Relaxed structures from a DFT study of NH3 adsorbed on Al-terminated Al3Ta(110)

They can include metastable forms and reference structures, such as a clean host or a free molecule. Learned potentials proposed many of the starting structures, and made any amorphous part.

A slab (Al66H3NTa18), relaxed in rev-vdW-DF2 with the first 48 atoms held:
88
Lattice="10.8783 0 0 -2.7196 12.8247 0 0 0 25" pbc="T T F"
Al 1.36 2.138 6
Al 4.079 2.138 6
Al 6.799 2.138 6
Al 9.518 2.138 6
Al -1.36 6.412 6
Al 1.36 6.412 6
Al 4.079 6.412 6
Al 6.799 6.412 6
Al -1.36 10.687 6
Al 1.36 10.687 6
Al 4.079 10.687 6
Al 6.799 10.687 6
Al 0 0 7.36
Ta 2.72 0 7.36
Al 5.439 0 7.36
Ta 8.159 0 7.36
Ta 0 4.275 7.36
Al 2.72 4.275 7.36
Ta 5.439 4.275 7.36
Al 8.159 4.275 7.36
Al 0 8.55 7.36
Ta 2.72 8.55 7.36
Al 5.439 8.55 7.36
Ta 8.159 8.55 7.36
Al 1.36 2.138 8.72
Al 4.079 2.138 8.72
Al 6.799 2.138 8.72
Al 9.518 2.138 8.72
Al -1.36 6.412 8.72
Al 1.36 6.412 8.72
Al 4.079 6.412 8.72
Al 6.799 6.412 8.72
Al -1.36 10.687 8.72
Al 1.36 10.687 8.72
Al 4.079 10.687 8.72
Al 6.799 10.687 8.72
Ta 0 0 10.079
Al 2.72 0 10.079
Ta 5.439 0 10.079
Al 8.159 0 10.079
Al 0 4.275 10.079
Ta 2.72 4.275 10.079
Al 5.439 4.275 10.079
Ta 8.159 4.275 10.079
Ta 0 8.55 10.079
Al 2.72 8.55 10.079
Ta 5.439 8.55 10.079
Al 8.159 8.55 10.079
Al 1.361 2.135 11.397
Al 4.079 2.138 11.433
Al 6.798 2.14 11.397
Al 9.518 2.138 11.407
Al -1.359 6.416 11.41
Al 1.361 6.413 11.414
Al 4.079 6.408 11.414
Al 6.8 6.413 11.413
Al -1.361 10.686 11.413
Al 1.361 10.692 11.414
Al 4.078 10.687 11.414
Al 6.799 10.684 11.41
Ta 2.714 0.008 12.79
Ta 0.001 4.277 12.786
Ta 5.445 4.266 12.791
Ta 8.159 8.55 12.787
Ta 2.72 8.55 12.791
Ta 5.438 12.822 12.786
Al 5.432 0.022 13.02
Al 2.727 4.251 13.021
Al 8.166 4.286 12.989
Al 5.439 8.548 13.004
Al 0 8.552 13.005
Al 8.152 12.815 12.99
Al 1.336 2.122 14.009
Al 9.519 2.138 14.042
Al 6.824 2.156 14.008
Al -1.36 6.415 14.05
Al 1.362 6.411 14.049
Al 6.798 6.408 14.048
Al -1.359 10.692 14.048
Al 4.077 10.689 14.048
Al 6.799 10.685 14.05
Al 4.08 6.408 14.051
Al 1.358 10.692 14.051
Al 4.081 2.133 14.164
N 4.054 2.111 16.26
H 3.405 1.393 16.603
H 3.74 3.021 16.619
H 4.981 1.926 16.662
